Relaxed structures: R-3m NaHoS2(10-14) on I-4 Cu2ZnSnS4(001)

2 cells of NaHoS2(10-14) on 2 of Cu2ZnSnS4(001), with [1-210] along [110]; the film is strained by −3.0% and −4.3% in the plane and +2.0% along its normal. The learned potential PET-MAD placed the film on the substrate, for up to three pairs of terminations. DFT then relaxed up to 6 Å on each side of the interface, with the rest of the substrate held and the rest of the film rigid, and the same atoms of each slab alone.

The interface (20 Cu, 14 Ho, 14 Na, 68 S, 10 Sn and 10 Zn atoms), relaxed in r2SCAN+rVV10:
136
Lattice="5.3958 5.3958 0 -5.3958 5.3958 0 0 0 60.48" pbc="T T F"
Cu 2.668 2.717 7.561
Zn 0.033 10.752 7.733
S -1.291 3.991 8.121
S 1.276 6.786 8.116
S 1.306 1.464 8.516
S -1.312 9.31 8.512
Cu -0.228 2.874 9.733
Sn -2.445 5.202 9.708
Sn 2.458 5.595 9.699
Cu 0.237 7.917 9.73
S -1.304 1.371 11.104
S 1.247 4.002 11.102
S -1.238 6.794 11.108
S 1.303 9.428 11.1
Zn -2.701 2.701 12.411
Zn 2.698 2.699 12.382
Cu 0.001 5.392 12.425
Cu 5.391 5.397 12.394
S -1.393 4.125 13.701
S 4.003 4.125 13.701
S -4.003 6.666 13.701
S 1.393 6.666 13.701
Sn 0 2.698 15.093
Cu -2.698 5.396 15.093
Cu 2.698 5.396 15.093
Sn 0 8.094 15.093
S -3.968 4.091 16.486
S 1.427 4.091 16.486
S -1.427 6.701 16.486
S 3.968 6.701 16.486
Zn 0 0 17.786
Cu -2.698 2.698 17.786
Cu 2.698 2.698 17.786
Zn 0 5.396 17.786
S 1.305 1.427 19.086
S -1.305 3.968 19.086
S 1.305 6.823 19.086
S -1.305 9.364 19.086
Cu 0 2.698 20.478
Sn -2.698 5.396 20.478
Sn 2.698 5.396 20.478
Cu 0 8.094 20.478
S -1.27 1.393 21.87
S 1.27 4.003 21.87
S -1.27 6.789 21.87
S 1.27 9.399 21.87
Cu 0 0 23.17
Zn -2.698 2.698 23.17
Zn 2.698 2.698 23.17
Cu 0 5.396 23.17
S -1.393 4.125 24.47
S 4.003 4.125 24.47
S -4.003 6.666 24.47
S 1.393 6.666 24.47
Sn 0 2.698 25.862
Cu -2.698 5.396 25.862
Cu 2.698 5.396 25.862
Sn 0 8.094 25.862
S -3.968 4.091 27.255
S 1.427 4.091 27.255
S -1.427 6.701 27.255
S 3.968 6.701 27.255
Cu -2.697 8.091 28.549
Zn 0.015 0.02 28.551
Zn -0.007 5.39 28.573
Cu 2.684 8.084 28.559
S -1.23 9.297 29.815
S 1.26 1.487 29.854
S -1.362 3.994 29.862
S 1.366 6.762 29.884
Sn 2.768 5.268 31.235
Cu -0.027 2.8 31.277
Sn -2.722 5.479 31.264
Cu 0.1 8.045 31.3
S -1.356 1.466 32.612
S -1.303 6.83 32.626
S 1.06 9.659 32.632
S 1.473 3.831 32.681
Cu -0.34 4.938 33.283
Zn 2.066 7.79 33.291
S -1.139 4.124 35.293
S 1.548 6.887 35.338
Ho -1.137 1.46 35.505
Ho 1.537 4.159 35.481
Na -1.21 6.886 35.505
Na -3.868 4.251 35.638
S 1.483 1.532 35.67
S 4.184 4.22 35.658
S -1.213 1.535 38.217
S 1.487 4.244 38.214
Na -1.232 4.263 38.332
Ho 1.459 1.573 38.383
Ho 4.156 4.258 38.368
Na 1.463 6.965 38.386
S -3.961 4.295 38.508
S -1.265 6.986 38.498
S 1.443 1.574 41.114
S 4.141 4.272 41.114
Na -1.275 1.607 41.232
Ho -3.974 4.304 41.232
Na 1.423 4.305 41.232
Ho -1.276 7.002 41.232
S -1.295 4.339 41.35
S 1.403 7.037 41.35
S -3.988 4.308 43.969
S -1.29 7.005 43.969
Na 1.388 1.643 44.087
Ho -1.312 4.34 44.087
Na 4.086 4.34 44.087
Ho 1.386 7.038 44.087
S -1.33 1.676 44.205
S 1.368 4.374 44.205
S -1.325 4.343 46.824
S 1.372 7.041 46.824
Ho -1.347 1.677 46.942
Na -4.043 4.376 46.942
Ho 1.351 4.375 46.942
Na -1.345 7.074 46.942
S 1.332 1.712 47.06
S 4.03 4.41 47.06
S -1.354 1.691 49.701
S 1.344 4.389 49.701
Ho 1.309 1.723 49.83
Na -1.363 4.398 49.846
Ho 4.007 4.421 49.83
Na 1.334 7.096 49.846
S -4.088 4.424 49.871
S -1.391 7.122 49.871
Ho -4.022 4.355 52.532
Ho -1.325 7.053 52.532
S 1.367 1.665 52.575
S 4.065 4.363 52.575
Na -1.405 1.74 52.697
Na 1.293 4.438 52.697
S -1.432 4.462 52.896
S 1.266 7.16 52.896

The strained slab of R-3m NaHoS2(10-14) alone (14 Ho, 14 Na and 28 S atoms), relaxed in r2SCAN+rVV10:
56
Lattice="5.3958 5.3958 0 -5.3958 5.3958 0 0 0 30.72" pbc="T T F"
S -1.151 4.173 6.589
S 1.547 6.871 6.589
Na -3.889 4.213 6.745
Na -1.191 6.911 6.745
S 1.428 1.595 6.892
S 4.126 4.292 6.892
Ho -1.266 1.59 6.951
Ho 1.432 4.288 6.951
S -1.202 1.527 9.584
Ho 1.487 1.535 9.63
S 1.495 4.224 9.584
Ho 4.184 4.233 9.63
Na -1.239 4.261 9.604
Na 1.459 6.959 9.604
S -3.953 4.277 9.761
S -1.255 6.975 9.761
S 1.463 1.55 12.384
S 4.161 4.248 12.384
Na -1.255 1.583 12.502
Ho -3.954 4.28 12.503
Na 1.443 4.281 12.502
Ho -1.257 6.978 12.503
S -1.275 4.315 12.62
S 1.423 7.013 12.62
S -3.968 4.283 15.239
S -1.27 6.981 15.239
Na 1.407 1.618 15.357
Ho -1.292 4.316 15.358
Na 4.105 4.316 15.357
Ho 1.406 7.013 15.358
S -1.311 1.652 15.475
S 1.387 4.35 15.475
S -1.306 4.319 18.094
S 1.392 7.017 18.094
Ho -1.327 1.653 18.213
Na -4.024 4.352 18.212
Ho 1.37 4.351 18.213
Na -1.326 7.05 18.212
S 1.352 1.688 18.33
S 4.05 4.386 18.33
S -1.335 1.667 20.972
S 1.363 4.365 20.972
Ho 1.328 1.699 21.101
S -4.069 4.4 21.142
Na -1.344 4.373 21.117
Ho 4.026 4.397 21.101
S -1.371 7.098 21.142
Na 1.354 7.071 21.117
S 1.387 1.641 23.845
Ho -4.003 4.331 23.802
S 4.085 4.339 23.845
Ho -1.305 7.029 23.802
Na -1.385 1.715 23.968
Na 1.313 4.413 23.968
S -1.413 4.438 24.167
S 1.285 7.136 24.167

The interface (20 Cu, 14 Ho, 14 Na, 68 S, 10 Sn and 10 Zn atoms), relaxed in r2SCAN+rVV10:
136
Lattice="5.3958 5.3958 0 -5.3958 5.3958 0 0 0 60.48" pbc="T T F"
Sn -2.011 4.812 7.432
Cu -0.123 2.827 8.351
S 1.45 4.235 8.55
S 3.944 6.588 8.551
S -1.204 6.821 8.634
S -4.053 4.078 8.652
Zn 2.673 2.724 9.723
Cu 0.039 0.102 9.823
Zn 2.616 7.963 9.807
Cu -0.026 5.345 9.884
S -1.45 4.073 11.238
S 4.023 4.155 11.168
S -3.949 6.685 11.222
S 1.371 6.588 11.257
Sn -0.009 8.102 12.548
Sn 0.007 2.693 12.565
Cu -2.689 5.389 12.606
Cu 2.738 5.356 12.6
S -3.968 4.091 13.998
S 1.427 4.091 13.998
S -1.427 6.701 13.998
S 3.968 6.701 13.998
Zn 0 0 15.298
Cu -2.698 2.698 15.298
Cu 2.698 2.698 15.298
Zn 0 5.396 15.298
S 1.305 1.427 16.598
S -1.305 3.968 16.598
S 1.305 6.823 16.598
S -1.305 9.364 16.598
Cu 0 2.698 17.99
Sn -2.698 5.396 17.99
Sn 2.698 5.396 17.99
Cu 0 8.094 17.99
S -1.27 1.393 19.383
S 1.27 4.003 19.383
S -1.27 6.789 19.383
S 1.27 9.399 19.383
Cu 0 0 20.683
Zn -2.698 2.698 20.683
Zn 2.698 2.698 20.683
Cu 0 5.396 20.683
S -1.393 4.125 21.983
S 4.003 4.125 21.983
S -4.003 6.666 21.983
S 1.393 6.666 21.983
Sn 0 2.698 23.375
Cu -2.698 5.396 23.375
Cu 2.698 5.396 23.375
Sn 0 8.094 23.375
S -3.968 4.091 24.767
S 1.427 4.091 24.767
S -1.427 6.701 24.767
S 3.968 6.701 24.767
Zn 0 0 26.067
Cu -2.698 2.698 26.067
Cu 2.698 2.698 26.067
Zn 0 5.396 26.067
S 1.305 1.427 27.367
S -1.305 3.968 27.367
S 1.305 6.823 27.367
S -1.305 9.364 27.367
Cu -0.005 2.694 28.743
Sn -2.765 5.332 28.768
Sn 2.719 5.414 28.767
Cu 0.103 8.203 28.759
S -1.198 6.746 29.989
S 1.359 3.912 30.111
S -1.261 1.417 30.153
S 1.258 9.429 30.3
Cu -0.063 5.324 31.317
Zn -2.482 7.855 31.465
Cu -0.043 0.092 31.623
Zn 2.764 7.986 31.623
S 1.282 1.592 32.843
S -1.321 4.08 32.82
S 3.902 4.124 32.801
S 1.095 6.904 32.779
Sn 1.429 4.487 33.187
Cu -3.054 5.183 33.621
S -1.233 1.501 35.637
S 1.449 4.336 35.647
Ho 4.195 4.296 35.593
Na 1.456 7.069 35.608
Ho 1.348 1.635 35.699
S -3.941 4.368 35.667
Na -1.25 4.215 35.76
S -1.34 7.019 35.784
S 4.162 4.288 38.344
S 1.442 1.612 38.414
Na -1.29 1.614 38.472
Ho -3.974 4.339 38.514
Ho -1.281 7.031 38.468
Na 1.44 4.341 38.633
S -1.307 4.355 38.635
S 1.388 7.072 38.622
S -3.997 4.346 41.24
S -1.299 7.044 41.24
Na 1.379 1.681 41.358
Ho -1.321 4.378 41.359
Na 4.077 4.379 41.358
Ho 1.377 7.076 41.359
S -1.339 1.715 41.476
S 1.359 4.413 41.476
S -1.334 4.381 44.095
S 1.364 7.079 44.095
Ho -1.356 1.716 44.214
Na -4.052 4.414 44.213
Ho 1.342 4.414 44.214
Na -1.354 7.112 44.213
S 1.323 1.75 44.331
S 4.021 4.448 44.331
S -1.37 1.719 46.95
S 1.328 4.417 46.95
Ho 1.306 1.751 47.068
Na -1.39 4.45 47.068
Ho 4.004 4.449 47.068
Na 1.308 7.148 47.068
S -4.108 4.484 47.186
S -1.41 7.182 47.186
S 1.299 1.765 49.828
S 3.997 4.463 49.828
Na -1.408 1.774 49.973
Ho -4.131 4.495 49.957
S -1.435 4.498 49.998
Na 1.29 4.472 49.973
Ho -1.434 7.193 49.957
S 1.263 7.196 49.998
S -4.073 4.437 52.701
Ho -1.369 4.429 52.658
S -1.375 7.135 52.701
Ho 1.329 7.127 52.658
Na 1.249 1.813 52.823
Na 3.947 4.511 52.823
S -1.476 1.838 53.023
S 1.221 4.536 53.023
